Relaxed structures: P4/nmm SrHBr(001) on P4/nmm PbBrF(001)

1 cell of SrHBr(001) on 1 of PbBrF(001), with [010] along [100]; the film is strained by −0.9% and −0.9% in the plane and +1.4% along its normal. The learned potential PET-MAD placed the film on the substrate, for up to three pairs of terminations. DFT then relaxed up to 6 Å on each side of the interface, with the rest of the substrate held and the rest of the film rigid, and the same atoms of each slab alone.

The interface (12 Br, 6 F, 6 H, 6 Pb and 6 Sr atoms), relaxed in r2SCAN+rVV10:
36
Lattice="4.1742 0 0 0 4.1742 0 0 0 56" pbc="T T F"
Br 2.091 0.005 6.681
Pb 4.17 2.081 7.957
F 0.002 0.003 9.421
F 2.092 2.089 9.418
Pb 2.087 0.002 10.878
Br 0 2.087 12.089
Br 2.087 0 14.349
Pb 0 2.087 15.541
F 0 0 16.994
F 2.087 2.087 16.994
Pb 2.087 0 18.447
Br 0 2.087 19.639
Br 2.087 0 21.899
Pb 4.171 2.086 23.09
F 2.086 2.086 24.545
F 4.173 4.173 24.544
Pb 2.086 4.173 25.995
Br 4.173 2.085 27.181
Br 2.084 4.169 29.421
Sr 4.171 2.082 30.6
H 2.084 2.081 31.967
H 4.171 4.168 31.967
Sr 2.084 4.168 33.336
Br 4.171 2.08 34.509
Br 2.084 4.167 36.736
Sr 4.171 2.08 37.914
H 2.084 2.08 39.294
H 4.171 4.167 39.294
Sr 2.084 4.167 40.675
Br 4.171 2.08 41.853
Br 2.084 4.167 44.08
Sr 4.165 2.082 45.275
H 2.08 2.08 46.642
H 4.169 4.171 46.642
Sr 2.083 4.17 47.998
Br 4.17 2.083 49.295

The strained slab of P4/nmm SrHBr(001) alone (6 Br, 6 H and 6 Sr atoms), relaxed in r2SCAN+rVV10:
18
Lattice="4.1742 0 0 0 4.1742 0 0 0 33.6" pbc="T T F"
Br 2.082 4.161 6.807
Sr 4.171 2.081 8.1
H 2.081 2.078 9.455
H 4.17 4.164 9.455
Sr 2.082 4.165 10.816
Br 4.169 2.074 12.007
Br 2.082 4.161 14.233
Sr 4.169 2.074 15.412
H 2.082 2.074 16.792
H 4.169 4.161 16.792
Sr 2.082 4.161 18.172
Br 4.169 2.074 19.351
Br 2.082 4.161 21.577
Sr 4.163 2.076 22.772
H 2.079 2.074 24.139
H 4.168 4.165 24.14
Sr 2.082 4.163 25.495
Br 4.168 2.077 26.793
